Relaxed point defects in BaSr3Ti4O12 (I4mm)

Each is one defect in a periodic cell, named by the atoms that it adds and removes. Nearby atoms may have rearranged, and its site needn't be the most stable one. Unless it was free, the lattice is the bulk crystal's, which may come from another functional.

F in place of one O atom (Ba4FO47Sr12Ti16, charge +1), loosely relaxed in r2SCAN:
80
Lattice="-7.8444 7.8444 0 7.8444 7.8444 0 0 7.8444 -7.9273" pbc="T T T"
O -1.994 9.819 -7.858
O 1.968 9.827 -7.897
Sr -3.867 11.793 -7.904
O -5.885 13.698 -7.867
O -1.996 13.706 -7.863
O 1.959 13.69 -7.866
O 5.846 13.705 -7.864
Ba -0.002 15.668 -7.898
Sr 3.974 15.665 -7.905
O -2.007 17.662 -7.863
O 1.963 17.671 -7.88
Sr -0.001 19.64 -7.913
Ba 0.002 23.518 -7.918
Ti 1.998 9.811 -6.08
Ti -1.921 9.809 -5.966
Ti -5.847 13.732 -5.974
Ti -1.925 13.728 -5.962
Ti 1.995 13.725 -5.975
Ti 5.915 13.722 -5.962
Ti -1.931 17.652 -5.972
O -0.023 5.866 -5.875
O -1.997 7.842 -5.873
O -0.004 9.807 -5.853
O 3.883 9.777 -5.882
O 1.911 11.743 -5.871
O -1.958 11.764 -5.898
O 5.88 11.763 -5.9
O -3.945 13.746 -5.906
O -0.021 13.71 -5.874
O 3.898 13.74 -5.906
O -1.997 15.687 -5.874
O 1.95 15.689 -5.882
Ti 1.994 17.649 -5.875
O 3.888 17.627 -5.911
O -0.023 17.659 -5.886
O 1.916 19.599 -5.901
O 1.942 7.857 -5.845
Sr -3.885 7.834 -3.97
Sr 0.007 7.819 -3.963
Sr -7.829 11.779 -3.968
Sr 0.008 11.797 -3.957
Sr -3.877 15.675 -3.967
Sr 0.015 15.676 -3.973
O -1.964 5.9 -3.903
O 1.924 5.894 -3.905
O -1.958 9.776 -3.903
F 1.913 9.776 -3.925
O 5.893 9.779 -3.9
Ba -3.9 11.774 -3.947
Ba 3.93 11.759 -3.936
O 1.929 13.747 -3.903
O -1.957 13.754 -3.901
O 1.918 17.626 -3.921
Ti -1.928 5.879 -2.005
Ti 1.992 5.898 -2.014
O 1.951 7.855 -1.978
Ti -5.848 9.812 -2.011
Ti -1.919 9.802 -2.015
O -0.011 9.807 -1.972
Ti 5.919 9.802 -2.013
O 1.912 11.74 -1.95
Ti -1.925 13.729 -2.004
Ti 1.992 13.74 -2.012
O -0.021 1.972 -1.942
O -1.972 3.918 -1.9
O 1.921 3.91 -1.925
O -3.948 5.886 -1.908
O -0.024 5.857 -1.942
O 3.897 5.891 -1.911
O -5.883 7.841 -1.944
O -2.011 7.84 -1.931
O 5.835 7.842 -1.924
O -3.954 9.791 -1.923
O 3.881 9.787 -1.937
O -1.967 11.762 -1.906
O -0.022 13.705 -1.938
Ti 1.999 9.821 -1.793
Sr 0.006 3.941 -0.029
Sr -3.876 7.828 -0.019
Sr -3.875 11.785 -0.029
